Relaxed structures from a DFT study of anatase TiO2 with 2 Al for Ti and 1 O vacancy in 8 formula units; lowest arrangement found, (001) film at +2% biaxial strain

They can include metastable forms, forms that only their symmetry keeps from distorting, and reference structures, such as a clean host or a free molecule. Many lattices were held, and may come from another functional. Learned potentials proposed many of the starting structures, and made any amorphous part.

A crystal, started in the anatase structure (2 Al, 15 O and 6 Ti atoms), loosely relaxed in PBEsol while clamped as a (001) film:
23
Lattice="3.4618 3.6636 0.3021 3.5268 -3.7289 -0.5165 -0.6505 2.5273 -9.7761" pbc="T T T"
O 2.5 0.255 -9.551
O 2.599 3.991 -9.161
O 3.182 2.004 -8.08
O -0.056 2.059 -8.019
Ti 3.168 0.047 -7.734
Ti 3.114 3.782 -7.316
O 4.954 0.454 -7.075
O 1.454 0.09 -6.967
O 3.311 -1.046 -5.947
O 3.093 2.66 -5.515
Al 4.945 2.656 -5.15
Ti 1.46 3.159 -4.825
O 4.985 1.032 -4.363
O 1.53 -0.015 -3.991
O 1.503 2.527 -3.031
Al 5.036 0.344 -2.606
Ti 1.564 0.754 -2.457
O 3.247 -2.939 -2.365
O 3.419 0.794 -1.962
O 5.064 -0.636 -0.894
O 1.592 -0.415 -0.839
Ti 3.376 -0.302 -0.176
Ti 3.328 3.413 0.21

A crystal, started in the anatase structure (Al2Ti6O15), relaxed in PBEsol while clamped as a (001) film:
{"group": "P-1", "cell": {"a": 5.049, "b": 5.159, "c": 10.144, "alpha": 81.44, "beta": 84.34, "gamma": 86.46}, "sites": [["Al", "2i", 0.41, 0.8933, 0.6327], ["O", "1g", 0, 0.5, 0.5], ["O", "2i", 0.0418, 0.1687, 0.0627], ["O", "2i", 0.0495, 0.587, 0.1892], ["O", "2i", 0.0957, 0.0459, 0.6899], ["O", "2i", 0.3605, 0.8656, 0.4558], ["O", "2i", 0.43, 0.3493, 0.9371], ["O", "2i", 0.4411, 0.4266, 0.3099], ["O", "2i", 0.4966, 0.0399, 0.1948], ["Ti", "2i", 0.1704, 0.6814, 0.3589], ["Ti", "2i", 0.1714, 0.1261, 0.8754], ["Ti", "2i", 0.3303, 0.3635, 0.1235]]}

A crystal, started in the anatase structure (Al2Ti6O15), relaxed in r2SCAN+rVV10 while clamped as a (001) film:
{"group": "P-1", "cell": {"a": 5.025, "b": 5.115, "c": 10.172, "alpha": 79.78, "beta": 83.7, "gamma": 86.43}, "sites": [["Al", "2i", 0.4114, 0.8895, 0.6327], ["O", "1g", 0, 0.5, 0.5], ["O", "2i", 0.0291, 0.178, 0.059], ["O", "2i", 0.0342, 0.5833, 0.1938], ["O", "2i", 0.0977, 0.0367, 0.6927], ["O", "2i", 0.3587, 0.8648, 0.459], ["O", "2i", 0.4433, 0.4335, 0.3059], ["O", "2i", 0.4474, 0.3329, 0.9428], ["O", "2i", 0.4793, 0.0336, 0.2015], ["Ti", "2i", 0.1726, 0.6908, 0.3572], ["Ti", "2i", 0.181, 0.1248, 0.8751], ["Ti", "2i", 0.3205, 0.3661, 0.1246]]}

A crystal, started in the anatase structure (Al2Ti6O15), relaxed in LDA while clamped as a (001) film:
{"group": "P-1", "cell": {"a": 4.986, "b": 5.07, "c": 10.095, "alpha": 79.37, "beta": 83.29, "gamma": 86.94}, "sites": [["Al", "2i", 0.4112, 0.8893, 0.6336], ["O", "1g", 0, 0.5, 0.5], ["O", "2i", 0.0291, 0.1775, 0.0586], ["O", "2i", 0.0315, 0.5798, 0.1936], ["O", "2i", 0.098, 0.0391, 0.6948], ["O", "2i", 0.3564, 0.8619, 0.4607], ["O", "2i", 0.4412, 0.4337, 0.3032], ["O", "2i", 0.4501, 0.3319, 0.9433], ["O", "2i", 0.4743, 0.0273, 0.203], ["Ti", "2i", 0.1738, 0.6926, 0.3548], ["Ti", "2i", 0.1839, 0.1287, 0.8748], ["Ti", "2i", 0.3175, 0.3629, 0.1253]]}
